Relaxed structures from a DFT study of In on Si's site at the 90° Shockley partial in Si (Fd-3m)

They can include metastable forms and reference structures, such as a clean host or a free molecule. Learned potentials proposed many of the starting structures, and made any amorphous part.

The defect in the dipole's cell (InSi575, net moment 1 μB), relaxed in r2SCAN:
576
Lattice="18.8602 -18.9094 0.0129 21.0645 18.9094 -0.0214 0 0 15.3992" pbc="T T T"
Si 19.639 -16.15 0.018
Si 21.827 -15.351 0.019
Si 15.07 -12.997 0.014
Si 21.734 -12.996 0.013
Si 17.292 -12.203 0.016
Si 23.918 -12.171 0.01
Si 10.549 -9.867 0.018
Si 17.261 -9.837 0.012
Si 23.887 -9.833 0.006
Si 19.487 -9.052 0.01
Si 19.518 -6.691 0.01
Si 28.305 -5.98 0.019
Si 8.258 -5.883 0.01
Si 15.069 -5.896 0.004
Si 21.746 -5.902 0.006
Si 28.326 -3.653 0.022
Si 15.166 -3.529 0.003
Si 21.852 -3.543 0.007
Si 3.678 -2.757 0.02
Si 17.44 -2.756 0.003
Si 24.088 -2.755 -0.002
Si 17.739 -0.406 0.012
Si 1.087 0.398 0.03
Si 19.978 0.398 -0.005
Si 20.261 2.747 0.006
Si 34.008 2.704 0.015
Si 7.341 2.791 0
Si 13.745 2.895 0.015
Si 29.341 3.418 0.03
Si 22.512 3.542 0.007
Si 36.221 3.545 0.001
Si 15.954 3.606 0.006
Si 29.366 5.822 0.022
Si 16.016 5.941 0.008
Si 22.618 5.901 0.005
Si 31.612 6.64 0.002
Si 18.226 6.712 0.003
Si 24.863 6.676 0.008
Si 24.892 9.044 0.004
Si 11.642 9.066 -0.011
Si 18.246 9.059 0.005
Si 13.848 9.83 0.023
Si 27.127 9.829 0.014
Si 20.454 9.851 -0.001
Si 20.419 12.207 -0.003
Si 27.101 12.205 0.001
Si 16.012 12.958 -0.01
Si 22.629 12.995 -0.004
Si 22.534 15.354 -0.006
Si 18.096 16.139 -0.009
Si 30.517 -2.976 0.1
Si 3.352 -0.397 0.081
Si 7.631 0.428 0.071
Si 13.82 12.166 0.052
Si 13.348 0.613 0.261
In 31.079 -0.529 0.606
Si 11.135 0.617 1.253
Si 11.718 -3.424 1.805
Si 33.447 -0.554 1.79
Si 10.578 2.868 1.758
Si 16.323 -16.143 1.942
Si 18.524 -15.344 1.944
Si 18.423 -12.987 1.938
Si 25.025 -12.959 1.922
Si 13.898 -12.255 1.94
Si 20.63 -12.198 1.936
Si 13.893 -9.862 1.93
Si 20.596 -9.842 1.932
Si 27.187 -9.818 1.906
Si 16.132 -9.062 1.939
Si 29.407 -9.092 1.926
Si 9.43 -9.042 1.943
Si 22.804 -9.044 1.933
Si 29.402 -6.769 1.932
Si 16.165 -6.685 1.94
Si 22.83 -6.694 1.932
Si 9.434 -6.637 1.93
Si 18.412 -5.907 1.936
Si 25.044 -5.914 1.924
Si 11.686 -5.824 1.868
Si 25.133 -3.56 1.93
Si 4.832 -3.534 1.949
Si 18.516 -3.543 1.938
Si 33.746 -2.862 1.944
Si 20.767 -2.752 1.928
Si 14.055 -2.701 1.907
Si 21.047 -0.401 1.912
Si 27.62 -0.435 1.903
Si 23.321 0.386 1.865
Si 37.71 0.406 1.914
Si 23.624 2.736 1.919
Si 4.077 2.761 1.933
Si 16.967 2.756 1.935
Si 32.74 3.378 1.941
Si 19.193 3.547 1.932
Si 25.919 3.484 1.916
Si 6.228 3.608 1.904
Si 12.712 3.73 1.919
Si 32.722 5.797 1.927
Si 19.297 5.902 1.928
Si 25.99 5.863 1.922
Si 12.735 6.038 1.928
Si 14.95 6.74 1.932
Si 21.521 6.698 1.928
Si 8.344 6.768 1.861
Si 28.266 9.029 1.936
Si 14.952 9.068 1.942
Si 21.554 9.058 1.926
Si 23.779 9.846 1.926
Si 17.151 9.853 1.927
Si 17.111 12.197 1.925
Si 23.753 12.211 1.924
Si 19.305 12.991 1.923
Si 25.977 13.009 1.926
Si 19.205 15.342 1.916
Si 21.393 16.145 1.916
Si 21.082 18.504 1.923
Si 31.596 -5.992 2.018
Si 27.35 -2.797 1.955
Si 7.056 -2.706 1.956
Si 14.529 -0.373 2.007
Si 4.482 0.415 2.001
Si 16.746 0.401 1.958
Si 30.384 2.669 2.043
Si 28.251 6.629 1.958
Si 31.555 -3.657 2.06
Si 6.794 -0.339 2.106
Si 29.733 0.415 2.529
Si 11.234 -0.342 3.46
Si 34.347 0.368 3.749
Si 9.469 3.683 3.694
Si 26.09 -9.068 3.838
Si 12.776 -9.03 3.847
Si 26.092 -6.74 3.849
Si 12.791 -6.631 3.824
Si 24.065 -2.764 3.85
Si 10.658 -2.648 3.752
Si 24.281 -0.41 3.832
Si 36.623 -0.409 3.82
Si 1.104 0.406 3.846
Si 26.5 0.358 3.791
Si 34.003 2.72 3.845
Si 13.686 2.783 3.825
Si 22.523 3.539 3.843
Si 36.222 3.544 3.841
Si 22.628 5.904 3.846
Si 9.451 6.007 3.763
Si 24.875 6.683 3.842
Si 18.235 9.041 3.848
Si 24.909 9.059 3.844
Si 20.411 12.195 3.847
Si 27.144 12.253 3.845
Si 22.618 12.986 3.846
Si 22.517 15.343 3.841
Si 18.105 16.145 3.843
Si 19.648 -16.145 3.869
Si 21.834 -15.342 3.869
Si 15.071 -13.002 3.861
Si 21.735 -12.991 3.861
Si 17.293 -12.208 3.862
Si 23.927 -12.194 3.856
Si 10.547 -9.868 3.864
Si 23.89 -9.85 3.854
Si 17.263 -9.845 3.859
Si 19.487 -9.059 3.857
Si 19.518 -6.7 3.856
Si 28.308 -6.036 3.853
Si 15.053 -5.87 3.862
Si 21.741 -5.907 3.855
Si 8.321 -5.804 3.863
Si 28.324 -3.726 3.867
Si 21.841 -3.552 3.852
Si 34.811 -3.617 3.881
Si 15.125 -3.493 3.868
Si 8.309 -3.388 3.853
Si 3.653 -2.765 3.863
Si 17.419 -2.743 3.864
Si 3.336 -0.404 3.869
Si 17.72 -0.394 3.918
Si 13.431 0.425 3.899
Si 19.991 0.396 3.869
Si 20.271 2.748 3.853
Si 26.984 2.691 3.88
Si 7.296 2.892 3.855
Si 15.902 3.554 3.855
Si 29.352 5.839 3.922
Si 15.993 5.906 3.856
Si 31.609 6.637 3.858
Si 18.208 6.69 3.851
Si 11.643 6.772 3.85
Si 11.638 9.092 3.857
Si 13.856 9.816 3.874
Si 20.444 9.839 3.851
Si 27.148 9.861 3.853
Si 13.839 12.14 3.903
Si 16.021 12.953 3.867
Si 30.454 -2.847 4.013
Si 29.316 3.439 3.985
Si 7.707 0.603 4.121
Si 29.867 -0.618 4.639
Si 9.909 0.607 5.122
Si 27.648 -0.622 5.565
Si 10.447 2.851 5.626
Si 11.708 -3.434 5.737
Si 33.429 -0.43 5.73
Si 37.736 0.402 5.731
Si 8.358 6.748 5.713
Si 16.308 -16.151 5.792
Si 18.514 -15.353 5.795
Si 18.416 -12.995 5.79
Si 25.024 -12.944 5.794
Si 13.942 -12.203 5.785
Si 20.624 -12.207 5.788
Si 20.587 -9.852 5.785
Si 13.915 -9.828 5.771
Si 27.195 -9.828 5.758
Si 22.794 -9.062 5.779
Si 29.4 -9.065 5.792
Si 9.427 -9.046 5.79
Si 16.15 -9.046 5.781
Si 16.178 -6.68 5.777
Si 22.812 -6.717 5.781
Si 29.397 -6.742 5.799
Si 9.432 -6.645 5.785
Si 31.601 -5.997 5.834
Si 18.422 -5.905 5.78
Si 25.021 -5.949 5.775
Si 11.679 -5.831 5.762
Si 25.074 -3.616 5.78
Si 4.817 -3.55 5.779
Si 18.527 -3.547 5.778
Si 27.281 -2.908 5.775
Si 20.775 -2.751 5.778
Si 33.706 -2.795 5.785
Si 7.026 -2.709 5.769
Si 14.016 -2.695 5.816
Si 21.051 -0.401 5.79
Si 4.323 0.409 5.819
Si 16.588 0.406 5.843
Si 23.284 0.405 5.774
Si 16.955 2.748 5.781
Si 4.081 2.773 5.782
Si 23.594 2.753 5.781
Si 19.189 3.539 5.774
Si 25.868 3.527 5.779
Si 32.863 3.516 5.795
Si 6.238 3.63 5.799
Si 12.66 3.583 5.752
Si 12.704 5.928 5.76
Si 19.295 5.899 5.775
Si 25.969 5.894 5.779
Si 32.785 5.888 5.78
Si 14.917 6.694 5.782
Si 21.522 6.688 5.772
Si 28.221 6.675 5.813
Si 14.937 9.034 5.795
Si 21.554 9.049 5.772
Si 28.253 9.058 5.788
Si 17.145 9.815 5.777
Si 23.779 9.834 5.771
Si 17.122 12.155 5.775
Si 23.749 12.199 5.767
Si 19.307 12.986 5.773
Si 25.969 12.996 5.768
Si 19.215 15.342 5.767
Si 21.404 16.145 5.769
Si 21.128 18.511 5.757
Si 31.575 -3.671 5.88
Si 6.53 -0.374 5.88
Si 14.265 -0.334 5.944
Si 30.637 2.688 5.888
Si 31.25 0.384 6.204
Si 9.814 -0.373 7.307
Si 10.407 -2.681 7.595
Si 24.42 -0.408 7.645
Si 26.726 0.337 7.55
Si 34.522 0.368 7.62
Si 9.466 3.675 7.585
Si 9.442 5.997 7.639
Si 19.648 -16.148 7.719
Si 21.835 -15.346 7.719
Si 15.073 -12.995 7.715
Si 21.741 -12.989 7.713
Si 17.294 -12.201 7.716
Si 23.925 -12.16 7.711
Si 10.547 -9.862 7.717
Si 17.262 -9.836 7.712
Si 23.899 -9.819 7.706
Si 12.783 -9.051 7.697
Si 19.487 -9.052 7.71
Si 26.107 -9.038 7.683
Si 12.812 -6.665 7.674
Si 19.516 -6.692 7.71
Si 26.127 -6.699 7.698
Si 8.257 -5.882 7.709
Si 15.067 -5.895 7.704
Si 21.743 -5.903 7.706
Si 28.34 -5.933 7.72
Si 28.384 -3.587 7.729
Si 34.809 -3.633 7.686
Si 8.184 -3.509 7.698
Si 15.165 -3.529 7.703
Si 21.843 -3.544 7.708
Si 3.68 -2.758 7.72
Si 17.437 -2.755 7.703
Si 24.075 -2.754 7.701
Si 17.735 -0.406 7.713
Si 36.735 -0.41 7.67
Si 1.108 0.401 7.735
Si 19.971 0.399 7.697
Si 20.256 2.749 7.706
Si 27.015 2.696 7.666
Si 34.019 2.705 7.72
Si 7.341 2.79 7.699
Si 13.745 2.893 7.714
Si 29.327 3.438 7.739
Si 22.505 3.544 7.706
Si 36.229 3.55 7.707
Si 15.955 3.603 7.704
Si 29.357 5.836 7.719
Si 16.017 5.937 7.705
Si 22.614 5.903 7.704
Si 31.607 6.647 7.701
Si 11.647 6.739 7.68
Si 18.227 6.709 7.703
Si 24.858 6.679 7.706
Si 24.89 9.047 7.703
Si 11.644 9.061 7.687
Si 18.249 9.055 7.705
Si 13.849 9.824 7.718
Si 20.456 9.847 7.699
Si 27.122 9.838 7.712
Si 13.826 12.158 7.747
Si 20.423 12.203 7.697
Si 27.099 12.211 7.7
Si 16.021 12.941 7.689
Si 22.631 12.993 7.695
Si 22.537 15.351 7.694
Si 18.106 16.133 7.69
Si 30.599 -2.849 7.843
Si 3.365 -0.397 7.783
Si 7.631 0.427 7.77
Si 13.349 0.612 7.961
Si 31.151 -0.608 8.37
Si 11.136 0.615 8.953
Si 33.351 -0.606 9.382
Si 11.718 -3.423 9.505
Si 10.579 2.866 9.458
Si 16.332 -16.145 9.642
Si 18.531 -15.343 9.643
Si 18.426 -12.986 9.638
Si 25.025 -12.96 9.621
Si 13.896 -12.254 9.638
Si 20.632 -12.197 9.635
Si 13.892 -9.861 9.629
Si 20.597 -9.841 9.631
Si 27.187 -9.822 9.604
Si 16.131 -9.062 9.638
Si 29.405 -9.099 9.622
Si 9.429 -9.037 9.642
Si 22.805 -9.042 9.632
Si 29.4 -6.78 9.629
Si 16.164 -6.685 9.64
Si 22.831 -6.693 9.63
Si 9.434 -6.634 9.63
Si 18.41 -5.907 9.636
Si 25.046 -5.911 9.622
Si 11.685 -5.822 9.568
Si 25.133 -3.559 9.624
Si 4.832 -3.534 9.65
Si 18.512 -3.543 9.639
Si 33.75 -2.899 9.631
Si 20.762 -2.751 9.629
Si 14.055 -2.7 9.607
Si 21.037 -0.399 9.617
Si 27.584 -0.43 9.571
Si 23.304 0.392 9.573
Si 37.734 0.406 9.61
Si 23.615 2.741 9.619
Si 4.079 2.76 9.634
Si 16.967 2.756 9.636
Si 32.731 3.384 9.632
Si 19.193 3.546 9.634
Si 25.908 3.493 9.615
Si 6.23 3.607 9.604
Si 12.713 3.728 9.619
Si 32.719 5.801 9.621
Si 19.297 5.902 9.63
Si 25.985 5.871 9.621
Si 12.736 6.035 9.627
Si 14.952 6.734 9.629
Si 21.521 6.697 9.63
Si 8.343 6.766 9.56
Si 28.262 9.041 9.633
Si 14.956 9.06 9.637
Si 21.554 9.057 9.628
Si 17.153 9.848 9.628
Si 23.779 9.845 9.627
Si 17.117 12.191 9.628
Si 23.754 12.21 9.625
Si 19.31 12.987 9.622
Si 25.977 13.009 9.627
Si 19.21 15.337 9.616
Si 21.397 16.142 9.616
Si 21.099 18.502 9.621
Si 31.593 -6.017 9.71
Si 27.348 -2.788 9.651
Si 7.057 -2.706 9.656
Si 14.529 -0.372 9.709
Si 4.488 0.415 9.704
Si 16.746 0.402 9.662
Si 30.375 2.649 9.719
Si 28.243 6.646 9.651
Si 31.576 -3.693 9.771
Si 6.798 -0.34 9.808
Si 29.776 0.341 9.976
Si 11.234 -0.341 11.161
Si 34.305 0.343 11.372
Si 9.47 3.681 11.393
Si 26.088 -9.072 11.535
Si 12.776 -9.029 11.546
Si 26.09 -6.744 11.546
Si 12.791 -6.63 11.524
Si 28.304 -6.043 11.547
Si 21.843 -3.55 11.549
Si 24.067 -2.759 11.544
Si 10.657 -2.648 11.453
Si 24.295 -0.404 11.527
Si 36.599 -0.415 11.475
Si 1.107 0.405 11.548
Si 26.516 0.366 11.483
Si 33.995 2.705 11.526
Si 13.686 2.783 11.526
Si 22.523 3.54 11.548
Si 36.216 3.535 11.533
Si 22.628 5.904 11.549
Si 9.451 6.005 11.461
Si 24.875 6.684 11.546
Si 11.643 6.769 11.548
Si 24.909 9.06 11.547
Si 20.41 12.195 11.55
Si 27.145 12.253 11.547
Si 22.618 12.985 11.547
Si 22.517 15.341 11.542
Si 18.105 16.143 11.539
Si 19.65 -16.146 11.569
Si 21.835 -15.342 11.569
Si 15.068 -13.008 11.557
Si 21.734 -12.992 11.561
Si 17.29 -12.211 11.56
Si 23.926 -12.195 11.555
Si 10.547 -9.867 11.562
Si 23.889 -9.852 11.553
Si 17.262 -9.847 11.557
Si 19.487 -9.06 11.556
Si 19.518 -6.7 11.554
Si 15.053 -5.869 11.563
Si 21.742 -5.905 11.552
Si 8.321 -5.804 11.564
Si 28.326 -3.735 11.554
Si 34.809 -3.61 11.587
Si 15.125 -3.492 11.569
Si 8.309 -3.389 11.554
Si 3.654 -2.766 11.565
Si 17.418 -2.742 11.566
Si 3.338 -0.406 11.571
Si 17.721 -0.393 11.623
Si 13.43 0.426 11.6
Si 19.993 0.397 11.577
Si 20.272 2.748 11.556
Si 26.983 2.7 11.573
Si 7.296 2.891 11.555
Si 29.309 3.459 11.648
Si 15.902 3.554 11.556
Si 29.348 5.846 11.601
Si 15.993 5.907 11.558
Si 31.608 6.639 11.554
Si 18.207 6.69 11.553
Si 18.235 9.041 11.552
Si 11.638 9.088 11.554
Si 13.859 9.804 11.568
Si 20.444 9.839 11.553
Si 27.148 9.861 11.555
Si 13.845 12.122 11.593
Si 16.018 12.956 11.562
Si 30.464 -2.877 11.698
Si 7.707 0.602 11.823
Si 29.903 -0.62 12.153
Si 9.909 0.608 12.824
Si 27.713 -0.624 13.221
Si 10.447 2.852 13.327
Si 11.708 -3.434 13.438
Si 33.431 -0.411 13.383
Si 37.704 0.397 13.407
Si 8.356 6.745 13.411
Si 21.107 18.509 13.446
Si 16.301 -16.155 13.485
Si 18.509 -15.357 13.491
Si 18.412 -12.998 13.489
Si 25.022 -12.946 13.494
Si 13.945 -12.201 13.482
Si 20.621 -12.209 13.487
Si 20.585 -9.853 13.484
Si 13.917 -9.826 13.469
Si 27.191 -9.832 13.456
Si 22.792 -9.063 13.477
Si 29.398 -9.07 13.488
Si 9.429 -9.049 13.49
Si 16.151 -9.045 13.48
Si 16.18 -6.678 13.477
Si 22.812 -6.716 13.478
Si 29.392 -6.748 13.495
Si 9.433 -6.647 13.486
Si 31.605 -6.024 13.519
Si 18.425 -5.904 13.479
Si 25.021 -5.948 13.471
Si 11.679 -5.832 13.462
Si 4.817 -3.551 13.481
Si 25.081 -3.611 13.47
Si 18.531 -3.546 13.478
Si 27.289 -2.905 13.459
Si 20.781 -2.751 13.478
Si 33.68 -2.783 13.48
Si 7.026 -2.709 13.47
Si 14.015 -2.695 13.517
Si 21.068 -0.402 13.493
Si 4.321 0.408 13.521
Si 16.587 0.408 13.545
Si 23.31 0.4 13.479
Si 16.955 2.75 13.483
Si 30.627 2.731 13.528
Si 4.08 2.772 13.482
Si 23.602 2.751 13.482
Si 19.189 3.54 13.477
Si 25.877 3.525 13.482
Si 32.865 3.519 13.48
Si 6.237 3.628 13.499
Si 12.659 3.585 13.453
Si 12.704 5.93 13.461
Si 19.295 5.899 13.477
Si 25.973 5.892 13.481
Si 32.79 5.89 13.474
Si 14.916 6.697 13.483
Si 21.523 6.688 13.475
Si 28.229 6.664 13.51
Si 14.936 9.037 13.497
Si 21.554 9.049 13.474
Si 28.257 9.05 13.488
Si 17.142 9.821 13.478
Si 23.779 9.834 13.473
Si 17.115 12.164 13.477
Si 23.749 12.199 13.469
Si 19.302 12.989 13.473
Si 25.97 12.994 13.47
Si 19.21 15.346 13.468
Si 21.401 16.146 13.468
Si 31.565 -3.708 13.567
Si 6.528 -0.374 13.582
Si 14.264 -0.334 13.646
Si 31.259 0.456 13.66
Si 9.814 -0.373 15.008
Si 26.801 0.325 15.244
Si 10.407 -2.681 15.295
Si 24.468 -0.415 15.345
Si 34.499 0.367 15.319
Si 9.465 3.676 15.285
Si 9.442 6 15.339
Si 12.785 -9.052 15.397
Si 26.092 -9.061 15.382
Si 12.813 -6.666 15.374
Si 26.1 -6.73 15.396
Si 34.788 -3.612 15.387
Si 8.184 -3.51 15.398
Si 36.717 -0.408 15.361
Si 27.031 2.687 15.366
Si 11.646 6.742 15.38
